Relaxed structures: I4/mmm In(101) on P63/mcm Y5Si3(0001)

7 cells of In(101) on 1 of Y5Si3(0001), with [1-5-1] along [11-20]; the film is strained by −3.6% and −4.2% in the plane and +6.1% along its normal. The learned potential PET-MAD placed the film on the substrate, for up to three pairs of terminations. DFT then relaxed up to 6 Å on each side of the interface, with the rest of the substrate held and the rest of the film rigid, and the same atoms of each slab alone.

The strained slab of I4/mmm In(101) alone (In35), relaxed in r2SCAN+rVV10:
35
Lattice="8.4368 0 0 -4.2184 7.3065 0 0 0 25.6" pbc="T T F"
In 2.218 0.699 7.375
In 5.231 1.743 7.375
In -0.192 2.787 7.375
In 2.821 3.83 7.375
In -2.603 4.874 7.375
In 0.41 5.918 7.375
In 3.424 6.962 7.375
In 3.888 0.297 10.107
In 6.901 1.341 10.107
In 1.478 2.384 10.107
In 4.491 3.428 10.107
In -0.933 4.472 10.107
In 2.08 5.516 10.107
In -3.343 6.559 10.107
In 5.589 0.145 12.799
In 0.165 1.189 12.799
In 3.178 2.233 12.799
In 6.191 3.277 12.799
In 0.768 4.32 12.799
In 3.781 5.364 12.799
In -1.643 6.408 12.799
In 1.974 0.828 15.613
In 4.987 1.872 15.613
In -0.436 2.915 15.613
In 2.577 3.959 15.613
In -2.847 5.003 15.613
In 0.166 6.047 15.613
In 3.179 7.091 15.613
In 3.791 0.47 18.43
In 6.804 1.514 18.43
In 1.381 2.557 18.43
In 4.394 3.601 18.43
In -1.03 4.645 18.43
In 1.983 5.689 18.43
In -3.44 6.733 18.43

The interface (In35Si12Y20), relaxed in r2SCAN+rVV10:
67
Lattice="8.4368 0 0 -4.2184 7.3065 0 0 0 38.4" pbc="T T F"
Y 4.219 2.435 6.665
Si 3.308 0.134 8.127
Si 6.665 2.792 8.125
Si 2.684 4.371 8.121
Y 1.001 1.861 8.269
Y -3.102 5.506 8.268
Y 2.105 7.242 8.265
Y 0.001 4.868 9.52
Y 4.218 2.435 9.767
Si 1.621 2.872 11.23
Si -2.537 4.468 11.227
Si 0.923 7.272 11.229
Y 2.071 0.002 11.282
Y 7.4 1.791 11.282
Y 3.185 5.513 11.283
Y 4.218 2.435 12.837
Y 0 4.871 12.837
Y 1.03 1.807 14.431
Si 6.764 2.877 14.44
Si 2.574 4.428 14.449
Y -3.176 5.52 14.436
Y 2.159 7.297 14.425
Si 3.337 0.006 14.464
Y 4.227 2.423 16.026
Y 0.013 4.859 16.021
Si 1.61 2.914 17.443
Si -2.481 4.45 17.397
Si 0.888 7.221 17.434
Y 3.195 5.437 17.532
Y 2.123 0.011 17.563
Y 7.358 1.825 17.552
In 4.211 2.302 19.039
Y 0.024 4.869 19.379
In -3.08 5.53 20.048
In 0.889 1.755 20.119
In 2.276 7.204 20.071
In 6.525 2.783 20.782
In 2.757 4.283 20.766
In 3.307 0.157 20.858
In 4.208 7.3 22.817
In 1.208 6.207 23.026
In 0.477 3.154 23.127
In -1.793 5.277 23.055
In 2.857 1.276 23.495
In 5.954 1.888 23.477
In 3.779 4.209 23.456
In 1.52 0.209 26.1
In 4.533 1.253 26.1
In -0.891 2.296 26.1
In 2.122 3.34 26.1
In 5.136 4.384 26.1
In -0.288 5.428 26.1
In 2.725 6.472 26.1
In 6.342 0.891 28.914
In 0.918 1.935 28.914
In 3.931 2.979 28.914
In -1.492 4.023 28.914
In 1.521 5.066 28.914
In 4.534 6.11 28.914
In -0.89 7.154 28.914
In -0.278 0.533 31.731
In 2.735 1.577 31.731
In 5.748 2.621 31.731
In 0.325 3.665 31.731
In 3.338 4.709 31.731
In -2.086 5.752 31.731
In 0.927 6.796 31.731

The interface (In35Si12Y20), relaxed in r2SCAN+rVV10:
67
Lattice="8.4368 0 0 -4.2184 7.3065 0 0 0 38.4" pbc="T T F"
Y 4.214 2.443 6.726
Y -0.003 4.863 6.725
Si 6.734 2.942 8.186
Si 2.519 4.362 8.19
Si -0.821 7.302 8.183
Y 6.372 0 8.425
Y 1.031 1.79 8.43
Y -3.186 5.518 8.44
Y 4.217 2.433 9.865
Y 0.006 4.868 9.864
Si 5.135 0.001 11.426
Si 1.654 2.859 11.426
Si -2.564 4.447 11.423
Y -1.032 1.788 11.484
Y 3.186 5.518 11.487
Y -2.151 7.306 11.485
Y 4.218 2.435 13.048
Y 0 4.871 13.048
Si 3.337 0 14.621
Y 1.035 1.8 14.643
Si 6.763 2.897 14.635
Y 5.244 5.519 14.649
Y 6.378 0.002 14.657
Si 2.541 4.412 14.67
Y 4.227 2.413 16.265
Y -0.015 4.901 16.264
Si 1.628 2.816 17.459
Si -2.587 4.492 17.492
Si 5.152 0.016 17.573
Y 2.13 0.014 17.77
Y 7.335 1.905 17.805
Y 3.102 5.412 17.829
In 4.196 2.426 19.399
In -0.05 4.789 19.406
In -3.147 5.471 20.215
In 6.447 0.084 20.281
In 0.913 1.662 20.282
In -0.861 7.293 20.959
In 2.551 4.48 21.057
In 6.74 2.882 21.393
In 1.061 0.194 23.237
In 1.094 3.117 23.186
In 4.714 4.495 23.236
In -0.744 5.428 23.341
In 2.217 6.835 23.322
In 4.126 1.59 23.351
In 2.537 0.278 26.06
In 5.551 1.322 26.06
In 0.127 2.365 26.06
In 3.14 3.409 26.06
In -2.284 4.453 26.06
In 0.729 5.497 26.06
In 3.743 6.541 26.06
In 7.359 0.961 28.875
In 1.936 2.004 28.875
In 4.949 3.048 28.875
In -0.475 4.092 28.875
In 2.538 5.136 28.875
In -2.885 6.179 28.875
In 0.128 7.223 28.875
In 0.74 0.603 31.692
In 3.753 1.646 31.692
In 6.766 2.69 31.692
In 1.342 3.734 31.692
In 4.355 4.778 31.692
In -1.068 5.822 31.692
In 1.945 6.865 31.692
